Relaxed crystal structures

P2Cl4 (P-1), relaxed in rev-vdW-DF2:
{"group": "P-1", "cell": {"a": 4.357, "b": 6.322, "c": 6.469, "alpha": 83.19, "beta": 77.25, "gamma": 70.17}, "sites": [["P", "2i", 0.1099, 0.458, 0.1498], ["Cl", "2i", 0.0079, 0.8387, 0.7763], ["Cl", "2i", 0.2969, 0.3095, 0.6721]]}

P2Cl4 (P21/c), relaxed in rev-vdW-DF2:
{"group": "P2_1/c", "cell": {"a": 6.38, "b": 5.454, "c": 10.165, "beta": 114.18}, "sites": [["P", "4e", 0.001, 0.2105, 0.004], ["Cl", "4e", 0.2838, 0.2286, 0.2012], ["Cl", "4e", 0.7277, 0.2316, 0.065]]}

SiBr2Cl2 (C2/c), relaxed in rev-vdW-DF2:
{"group": "C2/c", "cell": {"a": 11.61, "b": 5.511, "c": 10.84, "beta": 116.98}, "sites": [["Si", "4e", 0, 0.2217, 0.25], ["Br", "8f", 0.124, 0.0079, 0.9278], ["Cl", "8f", 0.1137, 0.4363, 0.196]]}

SiBr2Cl2 (P21/c), relaxed in rev-vdW-DF2:
{"group": "P2_1/c", "cell": {"a": 9.77, "b": 6.559, "c": 9.807, "beta": 102.23}, "sites": [["Si", "4e", 0.2475, 0.0687, 0.1377], ["Br", "4e", 0.431, 0.066, 0.3131], ["Br", "4e", 0.1819, 0.3856, 0.0825], ["Cl", "4e", 0.2976, 0.9259, 0.9696], ["Cl", "4e", 0.0856, 0.9158, 0.1941]]}

SiBrCl2 (C2/m), relaxed in rev-vdW-DF2:
{"group": "C2/m", "cell": {"a": 6.463, "b": 10.845, "c": 7.41, "beta": 110.05}, "sites": [["Si", "4i", 0.0518, 0, 0.1673], ["Br", "4i", 0.2492, 0, 0.7537], ["Cl", "8j", 0.2362, 0.1548, 0.2736]]}

SiBrCl2 (P21/c), relaxed in rev-vdW-DF2:
{"group": "P2_1/n", "cell": {"a": 11.129, "b": 6.296, "c": 7.113, "beta": 83.85}, "sites": [["Si", "4e", -0.0033, 0.0006, 0.1645], ["Br", "4e", 0.159, 0.8334, 0.2445], ["Cl", "4e", -0.0048, 0.3094, 0.2573], ["Cl", "4e", 0.843, 0.8477, 0.2778]]}
